Relaxed structures: amorphous Ta50La28Nb22 oxide

A learned potential made each cell by melting and quenching, and DFT then relaxed it at 0 K.

A cell of the glass, with its volume free (La9Nb7O71Ta16), relaxed in r2SCAN+rVV10:
103
Lattice="11.4924 0 0 0 11.4924 0 0 0 11.4924" pbc="T T T"
O 9.083 6.573 0.099
Nb 9.225 10.394 0.075
O 3.811 8.503 0.198
Ta 8.481 2.025 0.309
O 2.58 5.714 0.346
Nb 2.174 7.493 0.471
O 11.411 5.331 0.617
O 7.856 0.129 0.711
O 1.382 3.147 0.801
Ta 3.924 10.335 0.847
O 10.79 10.653 0.974
O 8.662 8.965 1.121
O 7.142 2.911 1.203
Ta 6.877 7.996 1.257
O 5.092 0.271 1.494
O 9.857 1.684 1.646
Nb 5.271 2.434 1.636
O 5.625 6.626 1.659
O 5.863 9.495 1.817
O 4.781 4.188 2.081
La 10.365 7.119 2.071
O 1.248 7.757 2.091
La 11.058 3.613 2.363
O 2.959 10.053 2.357
O 0.855 1.173 2.66
O 3.684 2.014 2.784
O 9.191 5.076 2.826
O 7.931 7.449 2.968
Ta 6.279 11.157 3.04
O 6.449 1.471 3.195
Ta 4.894 5.725 3.193
La 10.282 0.044 3.37
O 10.34 9.124 3.543
O 8.01 10.478 3.572
O 0.417 5.3 3.724
Ta 2.252 1.628 3.807
O 4.525 7.541 3.89
O 3.236 5.308 4.1
La 1.556 9.046 4.135
O 6.404 5.257 4.155
Ta 8.328 5.534 4.434
O 10.602 2.096 4.548
Ta 8.613 8.723 4.458
O 5.251 10.729 4.515
O 2.741 0.118 4.744
O 9.476 6.989 4.851
O 1.942 3.064 4.962
Ta 1.622 5.26 5.139
O 6.828 8.438 5.169
O 9.099 4.077 5.308
O 0.229 10.833 5.368
Ta 4.976 8.256 5.594
O 3.257 9.16 5.59
O 1.36 7.041 5.651
Nb 10.451 2.988 6.148
O 9.095 9.454 6.127
Nb 4.057 11.096 6.153
O 7.679 5.894 6.427
O 0.228 4.337 6.455
O 4.756 6.873 6.77
O 4.615 1.14 6.868
O 0.152 1.59 7.046
O 2.737 5.112 6.972
O 5.148 9.782 7.036
Ta 0.349 11.134 7.218
O 2.334 11.222 7.295
O 9.126 2.422 7.454
O 11.439 9.23 7.658
La 2.156 2.817 7.806
O 9.921 11.201 7.855
Ta 9.414 9.082 7.997
Ta 7.844 6.397 8.14
O 9.824 7.247 8.145
O 4.811 3.634 8.167
Nb 4.216 5.395 8.211
O 7.566 8.345 8.151
La 1.235 7.306 8.286
O 7.276 0.196 8.367
Nb 8.785 1.071 8.712
O 6.076 6.083 8.8
O 2.794 9.186 8.79
O 3.165 1.283 9.225
La 5.446 1.648 9.236
O 8.756 5.049 9.161
La 5.15 8.512 9.241
O 3.477 6.781 9.255
O 0.782 11.309 9.317
Ta 2.674 10.934 9.443
O 2.823 4.376 9.532
O 0.141 5.49 9.643
O 0.707 2.877 9.803
O 9.324 9.603 9.866
O 7.714 2.207 9.999
O 4.55 10.705 10.257
O 9.707 0.758 10.491
Ta 9.951 5.273 10.645
O 0.989 7.918 10.689
Ta 1.413 4.372 10.823
O 6.684 8.102 10.951
La 0.516 1.107 11.415
O 4.78 2.359 11.421
O 9.635 3.569 11.425
O 2.341 11.022 11.438

A cell of the glass, with its volume free (La9Nb7O71Ta16), relaxed in r2SCAN+rVV10:
103
Lattice="11.2611 0 0 0 11.2611 0 0 0 11.2611" pbc="T T T"
Ta 4.993 5.092 0.193
O 9.796 6.833 0.15
O 1.68 9.728 0.231
O 7.42 7.631 0.336
La 10.489 10.708 0.543
O 0.611 4.254 0.624
La 4.504 1.219 0.711
O 0.505 1.431 0.914
Ta 10.362 2.783 0.952
Ta 8.245 5.747 1.044
Nb 6.817 9.461 1.329
O 1.984 7.593 1.446
O 9.076 1.484 1.455
O 6.446 5.408 1.51
O 9.439 4.387 1.769
O 3.855 5.101 1.814
O 2.858 2.65 1.886
O 6.172 11.143 1.912
O 2.768 0.191 2.054
La 0.225 6.126 2.149
O 11.073 8.871 2.063
O 8.622 9.791 2.072
Ta 2.051 9.656 2.18
O 3.786 9.141 2.406
O 5.42 2.64 2.622
O 9.041 6.894 2.629
O 6.365 8.434 2.697
Nb 1.458 1.666 2.848
O 11.234 2.726 2.901
O 0.542 11.067 2.956
Ta 4.044 3.793 3.114
La 7.507 1.537 3.221
Ta 9.576 8.549 3.292
O 1.91 6.093 4.056
O 2.371 3.344 4.18
O 11.091 7.715 4.232
O 1.943 9.429 4.227
O 10.914 4.963 4.281
O 9.949 10.36 4.448
La 4.896 8.986 4.479
O 4.681 4.764 4.597
O 8.546 2.94 4.774
O 1.436 1.072 4.858
O 8.576 8.488 5.011
Ta 0.534 10.732 4.984
O 6.018 2.073 5.199
Ta 1.498 7.67 5.219
Ta 1.472 4.601 5.335
O 5.817 6.985 5.316
O 7.808 0.426 5.355
O 7.759 5.069 5.414
Nb 9.638 4.404 5.537
O 4.622 11.084 5.585
O 3.365 7.54 5.75
Ta 8.747 10.14 6.092
Ta 7.016 3.367 6.201
O 0.15 3.527 6.25
Ta 4.575 5.912 6.234
O 6.803 9.659 6.245
O 0.988 6.349 6.448
O 0.814 9.212 6.35
Ta 6.121 0.39 6.476
O 2.941 4.799 6.516
O 10.582 0.017 6.619
O 9.73 5.898 6.636
La 7.646 7.06 6.791
O 5.881 4.709 7.069
O 8.633 3.341 7.322
O 9.639 9.037 7.458
O 6.347 2.031 7.612
O 1.708 0.063 7.8
O 4.987 7.05 7.886
O 7.882 11.1 7.94
Nb 11.233 10.013 8.236
O 5.17 10.778 8.221
La 11.218 2.171 8.272
La 11.12 6.638 8.438
Nb 3.168 10.506 8.675
O 0.448 4.482 8.845
O 8.82 6.746 8.902
O 1.533 9.09 8.918
O 7.037 8.515 8.976
O 10.754 0.094 9.382
O 3.728 8.74 9.456
Ta 6.846 10.606 9.469
La 7.493 2.998 9.6
Ta 5.391 7.682 9.628
O 1.731 2.46 9.807
O 10.517 8.815 9.843
O 5.968 5.909 9.989
O 3.296 0.215 10.112
Nb 8.815 7.998 10.237
Nb 1.633 4.193 10.287
O 3.422 4.694 10.337
O 1.435 6.538 10.26
O 6.58 0.918 10.386
O 9.895 2.646 10.367
O 8.183 4.811 10.745
O 8.287 10.005 10.69
Ta 2.394 7.979 10.883
O 5.71 9.54 10.861
O 5.53 3.338 11.112
O 4.172 7.14 11.185

A cell of the glass, with its volume free (La9Nb7O71Ta16), relaxed in r2SCAN+rVV10:
103
Lattice="11.3736 0 0 0 11.3736 0 0 0 11.3736" pbc="T T T"
O 6.858 5.266 0.029
Ta 9.168 0.467 0.267
O 7.462 11.295 0.511
O 0.196 4.8 0.611
O 9.504 6.127 0.585
La 0.83 9.465 0.584
O 2.979 4.868 0.699
O 10.143 10.386 0.737
O 4.312 9.88 0.757
La 5.295 0.599 0.902
O 4.79 6.938 1.097
O 2.49 7.781 1.25
O 9.657 1.876 1.43
O 7.609 7.955 1.361
Nb 6.606 6.28 1.64
O 1.489 0.217 1.675
O 3.464 2.488 1.787
La 0.5 2.509 1.946
Nb 10.845 5.766 2.006
Ta 3.115 6.255 2.15
O 10.887 7.786 2.212
O 6.084 2.303 2.402
O 4.93 5.05 2.572
O 7.529 5.317 2.846
O 1.332 5.706 2.79
O 6.37 10.434 2.876
O 10.266 4.349 3.011
Ta 7.54 8.87 3.017
O 3.981 11.281 3.097
Nb 4.568 3.238 3.214
La 8.212 2.992 3.346
O 9.051 10.249 3.271
O 6.173 7.628 3.401
O 0.863 9.771 3.436
Ta 2.101 11.275 3.434
O 1.514 1.6 3.889
O 3.456 6.772 3.925
Ta 10.624 8.767 3.879
O 8.814 7.889 4.077
O 9.862 1.388 4.31
O 3.174 3.892 4.353
Ta 5.531 11.221 4.414
O 7.221 1.082 4.578
O 5.977 3.772 4.635
O 4.673 1.695 4.693
La 5.573 6.086 5.005
O 11.342 7.469 4.976
Ta 8.944 11.343 4.951
O 4.604 9.794 5.227
O 7.186 10.063 5.322
La 1.744 5.807 5.359
O 10.205 9.929 5.52
O 2.461 11.125 5.476
O 7.937 3.269 5.849
O 0.459 3.537 5.782
La 2.499 2.18 6.031
Ta 6.073 2.449 6.126
O 5.657 0.501 6.509
O 3.97 6.017 6.621
Ta 3.568 10.23 6.848
O 8.542 0.342 6.908
O 4.621 3.276 6.923
O 10.051 5.141 6.919
O 7.313 5.927 6.863
La 10.13 7.921 7.088
Nb 8.389 4.446 7.282
O 2.595 8.749 7.269
Ta 6.892 10.312 7.34
O 2.032 4.383 7.41
O 0.823 6.709 7.506
Ta 0.082 3.651 7.613
O 5.209 9.58 7.741
O 7.913 8.811 7.758
O 9.69 2.732 7.886
O 3.064 0.297 8.021
O 6.98 2.747 8.038
O 0.978 2.041 8.157
Ta 3.691 5.01 8.218
O 0.137 9.031 8.544
Ta 8.449 1.384 8.636
Ta 1.568 7.897 8.757
O 7.081 0.025 8.901
O 5.542 4.936 9.001
La 7.109 7.022 9.141
O 8.216 4.768 9.204
O 3.071 6.432 9.23
O 11.259 4.585 9.299
O 9.502 7.023 9.257
O 3.29 3.471 9.404
Nb 2.028 1.048 9.573
O 9.711 0.602 9.781
Nb 6.666 3.79 10.113
O 2.616 8.937 10.137
O 5.58 8.233 10.213
O 1.026 11.14 10.197
O 7.88 2.307 10.358
Ta 10.582 5.973 10.373
O 0.581 7.222 10.482
O 3.569 1.124 10.681
O 1.467 2.463 11.065
O 5.281 3.023 11.104
Nb 4.078 8.375 11.237
Ta 3.236 3.199 11.269

A cell of the glass, with its volume free (La9Nb7O71Ta16), relaxed in r2SCAN+rVV10:
103
Lattice="11.268 0 0 0 11.268 0 0 0 11.268" pbc="T T T"
Ta 6.22 2.834 0.085
O 7.117 7.042 0.142
O 3.303 7.777 0.058
Ta 9.399 1.197 0.16
O 8.146 2.645 0.407
Ta 1.886 6.485 0.518
O 1.059 9.633 0.506
O 11.255 6.646 0.645
O 5.734 1.135 1.131
O 10.816 2.611 1.067
Nb 2.933 9.429 1.276
Nb 6.595 5.716 1.431
O 8.949 0.068 1.507
O 2.545 5.206 1.576
Ta 10.986 8.583 1.609
O 8.629 5.551 1.809
O 5.921 3.899 1.875
O 8.953 8.281 1.908
O 5.036 6.488 2.02
O 1.786 7.973 2.053
O 2.205 11.092 2.124
O 4.383 9.781 2.382
Ta 5.703 0.317 2.809
O 10.888 9.869 2.849
O 2.036 2.689 2.887
Ta 11.133 2.924 2.915
O 6.798 10.035 2.854
O 0.284 4.774 3.127
O 10.77 7.224 3.209
O 9.35 2.957 3.251
La 3.908 4.528 3.299
Ta 8.776 6.926 3.322
Ta 2.223 0.968 3.544
O 6.986 6.197 3.472
O 4.128 1.02 3.717
O 0.147 1.09 3.716
O 6.955 1.222 3.8
La 8.891 10.722 3.847
La 5.585 8.192 4.046
Ta 0.193 6.044 4.606
O 8.236 8.301 4.583
La 7.787 3.421 4.804
O 9.495 5.686 4.756
O 4.164 6.528 4.833
O 5.434 3.585 4.875
O 0.225 3.037 5.148
O 2.019 5.361 5.078
O 4.189 9.88 5.213
O 0.869 7.688 5.354
O 1.911 0.506 5.472
O 9.312 1.392 5.505
O 3.041 3.17 5.634
O 10.824 10.461 5.559
Ta 11.107 1.199 5.894
Nb 1.506 3.874 6.409
O 6.114 8.256 6.353
O 0.009 5.322 6.518
Ta 0.048 8.967 6.545
Ta 3.286 10.695 6.51
Nb 4.884 2.936 6.581
Ta 3.602 6.161 6.575
O 8.102 10.339 6.559
O 9.835 7.643 6.7
O 6.628 2.437 6.847
Ta 7.874 8.484 6.814
O 4.224 1.09 6.898
O 8.979 3.774 6.909
O 7.689 6.268 6.927
O 1.816 9.523 6.912
O 5 5.065 7.028
Ta 9.395 5.535 7.229
O 1.034 2.308 7.378
O 10.537 0.8 7.725
O 2.384 5.023 7.72
O 3.759 7.561 7.789
La 8.189 1.044 7.894
O 10.705 9.438 8.325
O 4.013 10.211 8.299
O 4.056 3.164 8.38
O 7.824 8.418 8.703
O 1.555 0 9.074
O 9.287 5.598 9.088
La 6.54 6.35 9.103
Ta 0.403 1.63 9.215
O 1.694 8.469 9.502
Nb 3.77 8.659 9.452
La 3.867 1.021 9.619
Nb 3.241 4.288 9.746
O 6.161 1.828 9.771
O 10.114 2.607 9.75
O 4.312 5.73 9.8
O 1.881 2.59 9.857
O 5.491 8.445 9.888
Nb 0.433 9.776 9.891
O 8.418 0.217 10.133
O 1.645 5.294 10.294
O 11.055 0.404 10.65
O 6.748 4.633 10.833
O 3.58 10.214 10.893
O 4.226 3.216 11.015
O 10.164 9.063 11.018
La 7.844 9.25 11.122
La 9.824 4.718 11.195

A cell of the glass, with its volume free (La9Nb7O71Ta16), relaxed in r2SCAN+rVV10:
103
Lattice="11.3533 0 0 0 11.3533 0 0 0 11.3533" pbc="T T T"
O 1.207 4.633 0.246
La 7.487 8.066 0.346
O 11.13 10.6 0.294
O 1.042 7.383 0.392
O 8.595 1.152 0.508
O 3.591 1.616 0.624
O 2.292 9.639 0.704
O 0.365 2.208 0.795
O 6.449 2.725 0.849
Nb 8.149 3.648 0.827
O 7.484 5.306 0.944
Ta 6.749 0.691 1.001
Nb 10.918 6.234 0.979
O 10.219 4.333 1.214
O 9.594 7.35 1.362
La 1.391 0.252 1.773
O 3.822 4.286 1.773
O 3.802 7.193 1.788
O 7.317 10.37 1.823
Ta 4.372 2.516 2.234
Ta 2.977 8.787 2.305
La 1.196 3.668 2.412
O 5.642 1.001 2.472
O 8.475 2.964 2.643
O 6.778 7.962 2.636
O 3.819 10.444 2.709
La 5.703 5.745 2.765
O 0.362 5.998 2.781
O 1.181 8.983 2.986
O 2.783 2.029 3.051
Ta 7.417 9.481 3.551
O 0.002 0.917 3.723
O 5.425 3.305 3.742
O 7.861 5.293 3.748
O 10.797 3.983 3.935
O 9.088 10.515 4.089
Nb 8.865 3.839 4.258
O 3.354 8.53 4.311
O 6.014 10.117 4.502
Ta 0.014 5.776 4.731
Nb 4.013 10.694 4.734
O 5.454 6.208 4.93
O 10.905 7.745 4.935
O 8.188 8.203 4.885
Ta 1.331 8.767 4.944
O 2.17 10.665 4.857
O 1.736 6.733 4.959
Ta 10.246 0.458 5.076
O 4.512 1.101 5.077
O 9.159 2.003 5.212
O 9.675 5.453 5.508
Ta 5.719 2.597 5.586
O 7.386 3.71 5.743
O 11.218 10.034 5.654
O 0.961 4.533 5.987
Ta 9.558 8.954 5.969
La 7.445 6.195 6.164
La 3.838 6.799 6.27
O 4.313 9.988 6.538
O 4.635 3.606 6.648
O 8.829 10.534 6.637
O 6.639 1.386 6.712
O 2.062 8.558 6.716
O 10.929 1.173 6.924
O 6.494 8.171 7.222
O 9.42 7.758 7.375
O 1.922 11.148 7.596
La 6.63 10.554 7.741
La 8.635 2.522 7.769
Ta 1.183 4.886 7.823
O 9.205 4.955 8.048
O 5.665 5.767 7.954
Ta 3.032 9.625 8.041
O 0.278 6.422 8.129
O 2.946 5.257 8.185
Ta 0.517 0.645 8.518
O 4.055 7.968 8.489
Nb 5.098 4.012 8.665
O 4.139 2.213 8.907
O 6.747 3.349 8.863
Nb 9.653 6.483 8.946
O 0.644 3.566 9.043
Ta 5.908 7.545 9.004
O 8.305 0.541 9.058
O 10.898 10.556 9.112
O 4.188 10.74 9.108
O 1.806 9.052 9.439
O 7.886 6.904 9.484
O 6.425 9.206 9.666
O 10.704 1.667 9.808
O 1.923 0.808 9.985
O 10.485 8.088 10.089
Ta 3.812 0.956 10.166
O 4.548 4.393 10.345
Ta 9.445 0.061 10.475
O 9.102 3.407 10.535
O 10.495 5.55 10.451
Ta 11.068 3.442 10.833
O 5.435 6.978 10.795
Nb 0.526 9.047 10.771
O 5.654 0.362 10.927
O 8.623 9.885 10.897
La 3.228 6.014 11.14

A cell of the glass, with its volume free (La9Nb7O71Ta16), relaxed in r2SCAN+rVV10:
103
Lattice="11.4196 0 0 0 11.4196 0 0 0 11.4196" pbc="T T T"
O 5.846 0.729 0.067
Ta 1.689 1.336 0.096
La 4.514 6.77 0.1
O 2.392 7.878 0.11
O 0.051 6.342 0.247
O 5.913 3.525 0.305
O 0.04 9.222 0.317
Ta 4.667 10.745 0.294
O 8.84 10.782 0.32
O 2.778 11.057 0.279
O 0.049 0.688 0.518
O 3.008 4.919 0.536
O 8.157 1.986 0.583
O 8.996 8.161 0.975
Nb 6.594 2.171 1.491
Ta 1.043 7.744 1.532
O 2.37 1.853 1.79
O 10.224 3.053 1.964
O 5.201 10.283 2.016
La 9.757 0.691 2.153
La 1.116 4.13 2.187
O 4.588 7.167 2.262
O 9.368 5.731 2.396
O 7.302 0.458 2.476
O 1.561 6.322 2.539
O 1.966 9.135 2.483
O 4.951 1.657 2.825
Ta 9.063 7.627 2.758
O 10.893 8.085 2.784
O 7.454 3.101 2.901
Ta 9.286 4.052 3.233
O 7.179 6.908 3.154
O 8.155 9.405 3.297
Ta 6.591 10.402 3.423
O 3.131 3.741 3.531
Nb 3.253 1.677 3.591
O 11.153 10.914 3.618
O 1.015 2.036 3.931
Ta 5.479 7.161 3.857
Nb 1.29 10.063 3.959
O 2.744 11.334 4.098
O 10.886 4.314 4.241
O 5.495 8.979 4.292
O 9.471 2.211 4.55
O 7.985 4.644 4.688
O 4.265 5.914 4.743
O 9.316 7.18 4.927
O 6.648 0.029 5.037
Nb 11.254 2.511 5.246
O 3.651 2.14 5.434
La 6.997 2.642 5.436
Ta 3.444 4.234 5.36
O 1.03 8.967 5.371
O 1.542 3.693 5.786
O 6.447 6.801 5.81
Ta 8.165 6.11 5.943
O 5.062 3.969 6.347
O 0.045 1.056 6.562
O 8.75 9.94 6.599
O 2.687 5.535 6.713
La 10.672 8.396 6.819
O 10.905 3.596 6.935
Nb 7.212 10.828 6.879
O 5.312 10.078 6.958
O 8.535 4.368 7.051
O 7.58 1.193 7.234
Ta 1.087 4.652 7.485
O 0.075 6.265 7.522
La 4.711 6.325 7.476
O 8.64 7.034 7.546
O 0.614 10.127 7.872
La 3.718 1.589 8.175
Ta 11.266 0.355 8.356
O 2.323 3.398 8.378
O 6.641 5.286 8.381
Ta 9.562 3.76 8.512
O 3.604 8.345 8.613
O 9.942 1.862 8.729
O 6.169 7.823 8.717
Ta 5.126 9.502 8.749
O 6.911 10.513 8.824
O 5.66 2.45 9.003
O 11.311 4.237 9.201
Ta 7.7 6.78 9.332
O 11.102 8.052 9.449
O 10.014 10.739 9.431
O 1.322 0.734 9.465
O 1.745 5.71 9.453
O 4.085 10.971 9.461
O 9.388 5.622 9.558
O 8.044 3.372 9.675
O 4.39 4.907 9.684
Nb 11.284 6.224 9.844
La 8.003 0.891 9.93
Ta 6.183 4.033 9.853
O 8.478 8.369 9.918
La 1.826 9.421 9.872
Nb 2.603 4.074 10.384
O 3.3 2.27 10.478
O 6.799 5.946 10.795
O 5.212 9.154 10.874
Ta 9.728 9.362 10.98
O 1.087 3.214 11.293
